Relaxed point defects in TaWReC2N (Amm2)

Each is one defect in a periodic cell, named by the atoms that it adds and removes. Nearby atoms may have rearranged, and its site needn't be the most stable one. Unless it was free, the lattice is the bulk crystal's, which may come from another functional.

One interstitial H atom (C18HN9Re9Ta9W9), relaxed in r2SCAN with the lattice free:
55
Lattice="0 8.7127 0 -8.5146 -8.7127 0 0 13.069 7.5913" pbc="T T T"
Ta -5.7 0.001 0.025
Ta -2.86 -0.001 0.022
Ta -5.7 2.899 0.025
Ta -2.86 2.901 0.022
Ta -0.025 2.901 0.022
Ta -2.86 5.806 0.022
Ta -0.025 5.806 0.022
Ta -0.025 8.712 0.022
Ta -5.7 -2.906 0.091
C -7.128 -2.906 1.741
C -7.121 -0.001 1.728
C -4.279 -0.001 1.728
C -7.121 2.901 1.728
C -4.279 2.901 1.728
C -1.443 2.903 1.732
C -4.272 5.806 1.741
C -1.443 5.806 1.732
C -1.443 8.709 1.732
Re -5.7 1.45 2.54
Re -5.7 4.353 2.549
Re -5.7 7.26 2.549
Re -2.86 4.354 2.553
Re -2.86 7.259 2.553
Re -0.026 7.259 2.553
Re -2.86 10.163 2.55
Re -0.025 10.163 2.55
Re -0.026 13.066 2.553
C -7.136 1.45 4.2
C -7.121 4.358 4.228
C -4.279 4.358 4.228
C -7.121 7.255 4.228
C -4.279 7.255 4.228
C -1.443 7.26 4.233
C -4.264 10.163 4.201
C -1.443 10.163 4.234
C -1.443 13.066 4.233
W -5.7 2.95 5.022
W -5.7 5.806 5.042
W -2.861 5.806 5.044
W -5.7 8.663 5.022
W -2.862 8.711 5.044
W -0.024 8.711 5.044
W -2.862 11.614 5.044
W -0.024 11.614 5.044
W -0.024 14.519 5.044
H -5.7 10.163 5.888
N -7.122 5.806 6.737
N -7.136 8.693 6.748
N -4.264 8.693 6.748
N -7.136 11.632 6.748
N -4.264 11.632 6.748
N -1.443 11.612 6.734
N -4.278 14.519 6.737
N -1.443 14.519 6.732
N -1.443 17.426 6.734
